Relaxed structures from a DFT study of randomly placed Rh atoms on Si sites in RhSi (Pnma); 6.0 per 100 lattice sites, or 12% of the Si sites

They can include metastable forms, forms that only their symmetry keeps from distorting, and reference structures, such as a clean host or a free molecule. Many lattices were held, and may come from another functional. Learned potentials proposed many of the starting structures, and made any amorphous part.

A periodic cell (112 Rh and 88 Si atoms), relaxed in PBEsol with the lattice free:
200
Lattice="-5.6734 11.6287 0.1563 -11.2779 -5.8651 -6.7005 -5.6293 -2.7214 13.1854" pbc="T T T"
Si -15.127 2.314 -6.105
Rh -11.277 -2.372 -5.734
Rh -11.267 -5.077 -5.57
Rh -14.042 0.744 -4.64
Rh -14.208 -2.139 -4.46
Rh -14.201 3.634 -4.251
Rh -14.164 6.478 -4.174
Rh -12.101 -3.592 -3.634
Si -12.406 -1.001 -3.586
Si -12.253 2.308 -3.633
Si -12.308 7.91 -3.584
Rh -12.119 -6.221 -3.505
Si -7.002 -1.141 -3.476
Rh -10.205 -1.572 -3.436
Si -12.493 4.967 -3.354
Rh -10.349 4.16 -3.246
Si -15.847 0.857 -2.969
Si -10.199 0.814 -2.901
Si -10.247 -4.837 -2.83
Si -15.988 3.945 -2.789
Si -10.204 6.551 -2.839
Rh -14.16 -0.656 -1.968
Rh -14.185 -3.558 -1.941
Rh -8.499 -3.357 -1.944
Rh -14.143 2.276 -1.867
Rh -8.512 2.34 -1.926
Rh -8.386 5.316 -1.758
Rh -8.487 -0.577 -1.732
Rh -14.162 5.213 -1.689
Rh -5.733 2.206 -1.433
Rh -11.29 2.344 -1.37
Rh -11.399 8.131 -1.394
Rh -16.957 2.288 -1.314
Rh -5.61 5.16 -1.286
Rh -11.331 -0.623 -1.203
Rh -11.286 -3.437 -1.14
Rh -5.67 -0.66 -1.02
Rh -11.309 5.274 -1.012
Rh -16.91 5.206 -0.914
Si -13.016 -4.984 -0.38
Si -13.019 0.823 -0.397
Si -13.057 -2.072 -0.338
Si -1.865 0.889 -0.298
Si -18.712 3.719 -0.286
Si -7.35 3.759 -0.275
Si -7.361 -2.097 -0.209
Si -7.363 0.881 -0.249
Si -13.002 3.723 -0.248
Si -13.016 6.742 -0.227
Si -7.462 6.899 -0.229
Si -7.331 9.475 -0.033
Rh -3.681 2.517 0.123
Rh -9.361 8.514 0.239
Si -15.192 -3.58 0.27
Si -15.172 -0.661 0.279
Si -15.151 2.247 0.325
Si -9.515 2.364 0.303
Si -9.508 -3.443 0.36
Si -9.545 -0.592 0.427
Si -3.884 5.077 0.453
Si -9.492 5.349 0.481
Si -3.901 -0.636 0.565
Si -15.107 5.2 0.552
Rh -11.229 0.937 1.139
Rh -16.922 -2.119 1.24
Rh -11.249 -4.928 1.344
Rh -11.285 -2.044 1.327
Rh -16.898 0.749 1.287
Rh -16.886 3.605 1.347
Rh -11.24 3.736 1.417
Rh -5.672 -2.027 1.54
Rh -5.635 0.835 1.49
Rh -5.691 3.826 1.49
Rh -11.261 6.726 1.491
Rh -5.608 6.718 1.514
Rh -5.628 9.583 1.534
Rh -14.079 -5.033 1.83
Rh -14.087 0.785 1.849
Rh -14.095 -2.138 1.868
Rh -19.756 3.607 1.919
Rh -8.488 -2.025 2.043
Rh -8.445 0.884 2.009
Rh -2.85 0.934 2.037
Rh -14.033 3.648 2.007
Rh -8.471 3.761 2
Rh -14.098 6.697 2.086
Rh -8.444 6.737 2.121
Rh -8.454 9.699 2.42
Si -12.362 -3.457 2.926
Si -17.972 -0.698 2.887
Si -12.294 2.093 2.932
Si -17.975 2.182 2.907
Si -17.997 5.089 2.885
Si -6.717 2.319 3.032
Si -12.335 5.172 2.962
Si -6.75 5.273 3.042
Si -6.763 -0.582 3.07
Si -6.719 8.228 3.148
Rh -12.093 -0.425 3.245
Si -12.399 8.094 3.16
Si -15.858 -5.061 3.46
Si -10.218 -5.004 3.527
Si -15.847 -2.135 3.51
Si -15.808 0.713 3.561
Si -15.831 3.598 3.57
Si -4.605 -2.06 3.735
Si -10.296 -1.966 3.688
Si -10.125 0.643 3.689
Si -4.598 0.848 3.701
Si -10.23 3.646 3.654
Si -10.224 6.677 3.699
Si -4.665 3.761 3.761
Rh -14.148 -6.509 4.269
Rh -14.126 -3.582 4.548
Rh -19.685 2.276 4.455
Rh -8.524 -3.588 4.605
Rh -14.064 2.084 4.573
Rh -14.123 5.056 4.577
Rh -14.178 -0.78 4.707
Rh -2.923 -0.556 4.749
Rh -8.49 2.216 4.679
Rh -8.504 5.178 4.694
Rh -8.439 -0.717 4.771
Rh -8.51 8.093 4.797
Rh -16.946 -6.55 4.955
Rh -16.945 -3.598 5.062
Rh -16.944 -0.732 5.115
Rh -16.924 2.19 5.103
Rh -16.96 5.051 5.067
Rh -11.316 -3.61 5.179
Rh -11.27 2.088 5.229
Rh -11.314 5.125 5.184
Rh -5.701 -0.654 5.334
Rh -5.707 2.26 5.335
Rh -5.691 5.227 5.334
Rh -11.361 8.05 5.38
Rh -11.161 -0.812 5.716
Si -13.051 -5.238 5.952
Si -13.023 3.582 6.16
Si -13.122 6.483 6.212
Si -12.984 -2.219 6.298
Si -7.43 -2.237 6.345
Si -18.679 -1.94 6.255
Si -12.958 0.64 6.266
Si -7.443 0.772 6.341
Si -7.424 3.715 6.292
Si -7.405 6.634 6.343
Rh -18.963 0.895 6.411
Rh -18.838 3.721 6.502
Si -15.143 -6.648 6.587
Si -15.194 -3.648 6.796
Si -15.17 2.083 6.82
Si -15.288 4.848 6.768
Si -9.592 -3.768 6.876
Si -15.155 -0.82 6.873
Si -9.521 2.236 6.929
Si -9.559 5.147 6.917
Si -3.927 -0.67 6.971
Si -9.578 7.994 7.009
Si -20.713 2.358 7.064
Si -9.439 -0.808 7.273
Rh -11.292 -5.396 7.49
Rh -16.812 0.608 7.605
Rh -11.253 3.607 7.709
Rh -11.344 6.434 7.727
Rh -5.619 -2.307 7.909
Rh -5.648 0.8 7.946
Rh -16.889 -2.201 7.975
Rh -11.261 -2.394 8.069
Rh -11.223 0.806 8.062
Rh -14.014 -5.228 8.178
Rh -16.816 3.438 8.209
Rh -14.149 6.231 8.338
Rh -13.995 0.628 8.412
Rh -14.077 3.477 8.391
Rh -8.41 6.61 8.548
Rh -8.424 -2.568 8.627
Rh -14.086 -2.305 8.554
Rh -8.439 0.916 8.581
Rh -8.454 3.779 8.573
Si -6.708 -0.815 9.386
Si -12.369 -0.735 9.553
Si -12.362 2.329 9.606
Si -6.717 2.288 9.572
Rh -10.412 -4.442 9.792
Rh -12.197 4.877 9.772
Si -12.726 7.361 9.963
Rh -10.477 6.853 10.144
Si -10.266 -2.146 10.308
Si -10.208 0.951 10.256
Si -10.146 4.011 10.301
Si -10.295 9.319 10.297
Rh -8.484 -0.686 10.855
Rh -14.329 5.451 10.98
Rh -8.422 5.272 11.168
Rh -8.472 2.349 11.294
Rh -8.544 -3.468 11.53
Rh -11.196 5.387 12.224
Rh -11.327 8.211 12.214
Si -7.367 0.773 12.65

A periodic cell (112 Rh and 88 Si atoms), relaxed in PBEsol with the lattice free:
200
Lattice="11.2822 -0.0721 6.588 5.6466 0.0425 -13.1854 -0.0558 14.577 -0.073" pbc="T T T"
Rh 5.664 0.547 -11.873
Rh 5.711 9.494 -11.873
Rh 5.606 3.709 -11.755
Rh 5.598 6.644 -11.702
Rh 5.736 12.32 -11.702
Rh 8.448 9.454 -11.332
Rh 8.47 0.686 -11.203
Rh 8.413 3.713 -11.116
Rh 8.548 12.308 -11.119
Rh 8.487 6.624 -11.016
Si 4.59 2.135 -10.339
Si 10.241 5.178 -10.252
Si 10.274 7.995 -10.33
Si 10.246 10.767 -10.253
Si 4.527 13.768 -10.278
Si 10.22 13.86 -10.315
Si 10.196 2.337 -10.24
Si 4.533 5.143 -10.161
Si 4.568 10.896 -10.191
Si 4.55 8.106 -10.147
Si 6.719 0.674 -9.608
Si 6.746 9.425 -9.589
Si 6.744 12.329 -9.565
Si 6.672 3.691 -9.542
Si 6.683 6.548 -9.48
Rh 8.445 2.21 -8.587
Rh 8.458 10.865 -8.619
Rh 8.435 13.855 -8.649
Rh 8.435 5.119 -8.491
Rh 8.467 7.969 -8.53
Rh 5.588 13.763 -8.087
Rh 11.232 13.883 -8.071
Rh 5.638 2.18 -8.041
Rh 5.603 10.876 -7.961
Rh 5.593 5.087 -7.862
Rh 5.632 8.02 -7.902
Rh 11.273 11.055 -7.907
Rh 11.251 2.179 -7.81
Rh 11.26 7.89 -7.697
Rh 11.25 5.117 -7.632
Si 3.884 0.698 -7.131
Si 9.568 0.732 -6.99
Si 15.164 0.71 -7.008
Si 9.523 9.46 -7.015
Si 15.271 9.595 -6.965
Si 3.845 12.369 -7.035
Si 9.52 12.391 -7.036
Si 3.893 3.553 -6.936
Si 9.527 3.644 -6.911
Si 3.881 6.542 -6.885
Si 3.869 9.497 -6.869
Si 15.137 3.673 -6.835
Si 9.518 6.544 -6.813
Si 15.175 6.562 -6.803
Rh 15.154 12.983 -6.732
Si 7.422 2.134 -6.357
Si 7.377 10.884 -6.364
Si 12.97 13.658 -6.431
Si 7.394 13.795 -6.437
Si 7.387 8.005 -6.268
Si 13.133 10.965 -6.326
Si 13.048 2.158 -6.203
Si 7.362 5.044 -6.212
Si 13.03 8.021 -6.176
Si 13.028 5.167 -6.107
Rh 5.689 0.587 -5.643
Rh 11.287 9.577 -5.555
Rh 5.63 12.364 -5.372
Rh 11.389 0.597 -5.343
Rh 5.685 3.415 -5.255
Rh 5.667 6.542 -5.266
Rh 5.63 9.508 -5.263
Rh 11.274 12.29 -5.324
Rh 11.298 3.704 -5.192
Rh 2.904 0.618 -4.994
Rh 11.274 6.703 -5.039
Rh 8.577 0.694 -4.827
Rh 2.817 12.425 -4.788
Rh 8.449 12.356 -4.83
Rh 14.164 0.537 -4.71
Rh 2.868 3.406 -4.704
Rh 8.499 3.613 -4.698
Rh 2.861 6.562 -4.685
Rh 8.418 9.478 -4.697
Rh 14.215 9.463 -4.726
Rh 14.089 3.633 -4.604
Rh 8.467 6.57 -4.606
Rh 2.854 9.528 -4.57
Rh 14.069 6.623 -4.479
Rh 14.059 12.199 -4.467
Si 4.63 13.96 -3.877
Si 10.348 2.102 -3.781
Si 4.673 4.965 -3.775
Si 10.219 13.766 -3.83
Si 4.584 8.01 -3.655
Si 10.24 10.754 -3.692
Si 4.536 11.025 -3.673
Si 10.213 5.11 -3.57
Si 10.062 8.13 -3.521
Si 4.211 1.917 -3.356
Rh 6.454 1.255 -3.318
Rh 12.125 9.051 -3.194
Si 12.392 0.636 -3.069
Si 6.68 12.546 -3.097
Si 12.34 3.635 -2.959
Si 6.647 9.537 -2.985
Si 12.263 12.209 -3.012
Si 6.761 3.515 -2.908
Si 6.718 6.55 -2.942
Si 12.294 6.652 -2.73
Rh 2.736 14.334 -2.493
Rh 2.871 5.045 -2.352
Rh 8.408 14.019 -2.432
Rh 8.355 11.05 -2.25
Rh 8.657 2.171 -2.248
Rh 14.111 2.1 -2.079
Rh 14.01 13.723 -2.092
Rh 2.797 7.97 -2.001
Rh 2.76 11.226 -1.988
Rh 14.064 5.018 -1.903
Rh 8.479 5.05 -1.93
Rh 8.375 8.044 -1.922
Rh 14.031 10.801 -1.937
Rh 14.122 7.944 -1.807
Rh 2.583 2.334 -1.643
Rh 11.15 13.785 -1.585
Rh 5.455 14.048 -1.609
Rh 11.311 2.122 -1.47
Rh 5.654 5.008 -1.458
Rh 5.58 8.033 -1.466
Rh 11.232 10.851 -1.44
Rh 5.531 11.144 -1.448
Rh 11.257 5.021 -1.279
Rh 5.282 2.205 -1.135
Rh 11.171 8.018 -1.001
Si 9.278 0.641 -0.469
Si 3.872 6.444 -0.5
Si 3.767 9.544 -0.517
Si 9.428 12.364 -0.504
Si 3.669 0.599 -0.273
Si 9.542 3.459 -0.337
Si 3.706 3.867 -0.314
Si 9.479 6.571 -0.321
Si 4.033 12.622 -0.29
Rh 1.85 13.373 -0.213
Rh 9.26 9.897 0.014
Rh 7.494 13.665 0.024
Rh 7.517 2.252 0.098
Rh 1.912 5.278 0.118
Si 12.88 13.698 0.102
Si 12.984 2.025 0.205
Si 7.253 10.952 0.176
Si 7.363 4.894 0.337
Si 12.956 10.758 0.276
Si 1.784 10.988 0.324
Si 13.037 4.973 0.386
Si 1.774 7.821 0.351
Si 13.024 7.956 0.428
Si 7.433 8.209 0.351
Si 1.65 2.167 0.54
Rh 11.131 0.537 0.919
Rh 5.65 6.555 0.991
Rh 5.521 9.458 1.002
Rh 5.47 3.622 1.116
Rh 11.249 12.211 1.19
Rh 11.329 3.479 1.319
Rh 5.613 0.772 1.426
Rh 11.306 6.452 1.417
Rh 5.669 12.248 1.419
Rh 11.362 9.359 1.593
Rh 8.501 6.496 1.828
Rh 8.367 0.739 1.989
Rh 8.505 12.071 1.97
Rh 8.553 3.636 2.09
Rh 8.589 9.227 2.383
Si 10.114 13.838 2.623
Si 10.06 2.01 3.01
Si 10.145 5.029 2.995
Si 10.247 10.894 3.046
Rh 12.234 1.383 3.112
Si 10.225 7.827 3.128
Rh 6.432 3.771 3.504
Rh 6.459 6.489 3.506
Rh 6.418 9.272 3.536
Si 12.371 12.563 3.467
Si 6.666 0.843 3.622
Si 12.382 6.449 3.62
Si 6.727 12.258 3.576
Si 12.292 3.634 3.652
Si 12.374 9.491 3.785
Rh 8.358 13.901 4.275
Rh 8.378 2.195 4.722
Rh 8.493 11.004 4.71
Rh 11.178 14.093 4.72
Rh 8.354 5.065 4.859
Rh 8.429 7.966 4.875
Rh 11.131 5.073 5.167
Rh 11.29 11.101 5.229
Rh 11.293 7.912 5.315
Rh 11.154 2.224 5.476

A periodic cell (112 Rh and 88 Si atoms), relaxed in PBEsol with the lattice free:
200
Lattice="5.7171 -8.7933 -6.6434 -11.3253 -8.6903 -0.0507 -5.6795 5.7424 -13.0862" pbc="T T T"
Si -9.508 -9.569 -19.204
Rh -5.671 -5.103 -18.475
Rh -5.676 -8.072 -18.385
Rh -11.285 -11.124 -18.315
Rh -2.908 -5.174 -17.932
Rh -8.476 -8.007 -17.755
Rh -2.728 -2.328 -17.722
Si -6.735 -9.678 -16.873
Si -6.734 -6.573 -16.869
Si -12.327 -9.549 -16.814
Si -1.064 -4.022 -16.74
Si -6.728 -3.7 -16.73
Si -4.638 -8.148 -16.152
Si -4.61 -5.154 -16.187
Si -10.284 -11.164 -16.098
Si -10.234 -8.072 -16.1
Si -10.198 -5.035 -16.125
Si -4.533 -2.274 -16.077
Si -4.551 0.663 -16.063
Rh -8.41 -0.701 -15.271
Rh -8.518 -9.681 -15.2
Rh -8.504 -6.529 -15.199
Rh -14.165 -6.603 -15.097
Rh -2.95 -6.639 -15.132
Rh -2.874 -3.789 -15.111
Rh -2.794 -0.85 -15.104
Rh -8.704 -12.673 -14.999
Rh -8.47 -3.582 -15.009
Rh -11.321 -9.587 -14.553
Rh -5.714 -9.64 -14.614
Rh -11.307 -6.57 -14.575
Rh -5.736 -6.601 -14.626
Rh -5.674 -3.699 -14.473
Rh -11.328 -3.606 -14.472
Rh -5.624 -0.823 -14.498
Rh -5.747 2.063 -14.52
Rh -0.106 -3.823 -14.407
Rh -0.143 -6.567 -14.274
Si -1.741 -8.171 -13.676
Si -7.476 -8.125 -13.715
Si -13.053 -8.072 -13.57
Si -7.432 -11.149 -13.543
Si -13.077 -5.131 -13.513
Si -7.407 -5.123 -13.501
Si -1.765 -2.327 -13.48
Si -1.835 -5.219 -13.407
Si -7.396 -2.092 -13.389
Si -7.575 0.574 -13.425
Si -13.107 -2.225 -13.331
Rh 2.108 -6.286 -13.163
Si -3.933 -9.625 -12.972
Si -9.498 -6.59 -12.962
Si -3.968 -6.643 -12.956
Si -9.543 -9.626 -12.943
Rh -9.397 -0.942 -12.87
Si -3.956 2.072 -12.872
Si -3.924 -3.755 -12.771
Si -15.284 -3.67 -12.847
Si -9.503 -3.504 -12.767
Si -3.895 -0.812 -12.819
Si -9.658 2.031 -12.792
Si -9.599 -12.636 -12.714
Rh -5.682 -8.14 -12.21
Rh 0.162 -8.121 -12.196
Rh -11.159 -5.177 -12.122
Rh -5.708 3.586 -12.13
Rh -11.244 -8.103 -11.973
Rh -5.723 0.661 -12.032
Rh -5.625 -10.992 -11.811
Rh -5.633 -5.237 -11.823
Rh 0.024 -2.322 -11.824
Rh -5.621 -2.243 -11.779
Rh -0.037 -5.304 -11.705
Rh -11.388 -2.4 -11.698
Rh -2.76 -8.113 -11.552
Rh -8.445 -8.086 -11.44
Rh -14.232 -5.185 -11.357
Rh -8.453 -11.026 -11.321
Rh -2.768 -11.009 -11.306
Rh -8.392 -5.193 -11.28
Rh -2.742 0.635 -11.307
Rh -2.843 -5.292 -11.215
Rh -2.804 -2.298 -11.193
Rh -14.2 -2.381 -11.099
Rh -8.548 0.76 -11.048
Rh -8.449 -13.931 -10.922
Rh -8.409 -2.366 -10.913
Si -0.975 -9.467 -10.474
Si -12.282 -6.508 -10.54
Si -6.563 -9.382 -10.352
Si -6.757 -6.726 -10.252
Si -1.082 -0.817 -10.285
Si -6.722 -12.497 -10.225
Si -1.098 -3.834 -10.189
Si -6.662 -3.75 -10.157
Si -6.759 -0.61 -10.169
Rh -6.62 2.355 -10.12
Rh -0.773 -7.167 -10.02
Rh -12.268 -4.226 -9.878
Rh -4.674 -7.636 -9.839
Si -10.221 -7.975 -9.738
Si 1.367 -7.823 -9.668
Si -10.225 -10.898 -9.632
Si -4.534 -10.843 -9.617
Si -10.127 -5.028 -9.64
Rh -4.776 0.714 -9.581
Si -4.665 -13.959 -9.531
Si -4.546 -5.252 -9.45
Si -10.382 -2.427 -9.479
Si -4.575 -2.167 -9.531
Si -4.529 3.21 -9.455
Si 1.018 -5.202 -9.42
Rh -8.438 -9.376 -8.99
Rh -2.756 -9.434 -8.956
Rh -2.581 1.975 -8.898
Rh 2.917 -9.358 -8.653
Rh -8.523 -6.538 -8.722
Rh -2.828 -12.338 -8.569
Rh -2.656 -6.485 -8.643
Rh -8.479 -12.224 -8.473
Rh -2.813 -3.698 -8.498
Rh -8.601 -0.823 -8.547
Rh -2.841 -0.826 -8.526
Rh -8.447 -3.732 -8.439
Rh 2.871 -6.469 -8.301
Rh -11.417 -9.372 -8.199
Rh 0.15 -9.359 -8.146
Rh -5.63 -12.299 -7.979
Rh -5.55 -9.362 -8.045
Rh -11.242 -6.506 -8.046
Rh -5.634 -3.715 -7.939
Rh 0.018 -3.6 -7.879
Rh -5.815 -6.509 -7.776
Rh -5.73 -0.917 -7.828
Rh 0.104 -6.514 -7.653
Rh -5.593 -15.169 -7.629
Rh -11.247 -3.648 -7.565
Si -1.713 -10.668 -7.13
Si -7.256 -10.609 -7.032
Si -12.909 -5.192 -6.953
Si -1.801 0.818 -6.995
Si -1.763 -13.758 -6.923
Si -7.348 -13.664 -6.865
Rh -1.858 -8.225 -6.86
Si 3.986 -7.999 -6.869
Si -7.429 -2.276 -6.89
Si -1.728 -2.206 -6.909
Rh -7.6 -8.105 -6.816
Si -7.501 -5.268 -6.834
Si -1.726 -5.251 -6.827
Rh -9.441 -9.948 -6.66
Si 1.78 -9.416 -6.393
Rh -3.749 -6.576 -6.373
Si -3.855 -12.255 -6.311
Si -3.929 -9.12 -6.313
Si -9.54 -6.818 -6.31
Si -3.882 -0.766 -6.319
Si -3.914 -3.823 -6.242
Si 1.872 -6.536 -6.128
Si -9.517 -3.767 -6.107
Si 1.803 -3.558 -6.131
Rh -11.275 -8.221 -5.634
Rh -5.565 -10.736 -5.33
Rh -5.636 -2.249 -5.253
Rh -5.585 -13.707 -5.235
Rh 0.147 -8.022 -5.198
Rh -11.297 -5.204 -5.172
Rh -5.706 -5.153 -5.169
Rh 0.095 -5.068 -5.22
Rh -0.046 -2.226 -5.135
Rh -5.632 -7.907 -5.04
Rh -2.782 -10.774 -4.757
Rh -2.826 0.685 -4.775
Rh -2.837 -2.209 -4.678
Rh 2.925 -5.073 -4.58
Rh -8.528 -5.206 -4.532
Rh -2.772 -5.029 -4.526
Rh -8.434 -10.872 -4.403
Rh -8.509 -8.051 -4.421
Rh -2.779 -7.992 -4.401
Si -6.657 -12.263 -3.684
Si -0.966 -6.552 -3.685
Si -1.084 -0.627 -3.729
Si -6.718 -9.431 -3.584
Si -6.777 -3.649 -3.621
Si -1.087 -3.648 -3.602
Si -6.827 -6.552 -3.489
Rh -12.23 -6.955 -3.385
Si -4.587 -2.117 -2.995
Si -10.204 -7.825 -2.916
Si -4.563 -7.843 -2.872
Si -4.617 -5.091 -2.928
Si 1.039 -2.116 -2.894
Rh -2.887 -3.608 -1.982
Rh -8.519 -9.353 -1.908
Rh -8.56 -6.46 -1.814
Rh -5.728 -3.564 -1.365
Rh -0.048 -0.556 -1.388
Rh -5.807 -6.476 -1.301
Si -1.848 -2.143 -0.455
